Relaxed crystal structures

MgZrTi2N4 (P4/mmm), relaxed in r2SCAN:
{"group": "P4/mmm", "cell": {"a": 4.35, "c": 4.362}, "sites": [["Mg", "1a", 0, 0, 0], ["Zr", "1c", 0.5, 0.5, 0], ["Ti", "2e", 0, 0.5, 0.5], ["N", "1d", 0.5, 0.5, 0.5], ["N", "1b", 0, 0, 0.5], ["N", "2f", 0, 0.5, 0]]}

YTiN2 (R-3m), relaxed in r2SCAN:
{"group": "R-3m", "cell": {"a": 3.196, "c": 15.905}, "sites": [["Y", "3a", 0, 0, 0], ["Ti", "3b", 0, 0, 0.5], ["N", "6c", 0, 0, 0.2393]]}

Ti3Si2N6 (P-3m1), relaxed in r2SCAN:
{"group": "P-3m1", "cell": {"a": 2.954, "c": 15.04}, "sites": [["Ti", "1a", 0, 0, 0], ["N", "2d", "1/3", "2/3", 0.0825], ["Ti", "2d", "2/3", "1/3", 0.1643], ["N", "2c", 0, 0, 0.2381], ["Si", "2c", 0, 0, 0.354], ["N", "2d", "2/3", "1/3", 0.3865]]}

Ti4Si2N7 (P-3m1), relaxed in r2SCAN:
{"group": "P-3m1", "cell": {"a": 2.959, "c": 17.113}, "sites": [["N", "1a", 0, 0, 0], ["Ti", "2d", "1/3", "2/3", 0.0721], ["N", "2d", "2/3", "1/3", 0.1438], ["Ti", "2c", 0, 0, 0.2161], ["N", "2d", "1/3", "2/3", 0.281], ["Si", "2d", "1/3", "2/3", 0.3827], ["N", "2d", "2/3", "1/3", 0.4105]]}

Ti7Si4N13 (R-3m), relaxed in r2SCAN:
{"group": "R-3m", "cell": {"a": 2.956, "c": 95.395}, "sites": [["N", "3a", 0, 0, 0], ["Ti", "6c", 0, 0, 0.6796], ["N", "6c", 0, 0, 0.3592], ["Ti", "6c", 0, 0, 0.0388], ["N", "6c", 0, 0, 0.7171], ["Si", "6c", 0, 0, 0.7353], ["N", "6c", 0, 0, 0.407], ["N", "6c", 0, 0, 0.7725], ["Si", "6c", 0, 0, 0.4442], ["N", "6c", 0, 0, 0.4624], ["Ti", "6c", 0, 0, 0.1407], ["N", "6c", 0, 0, 0.8204], ["Ti", "3b", 0, 0, 0.5]]}
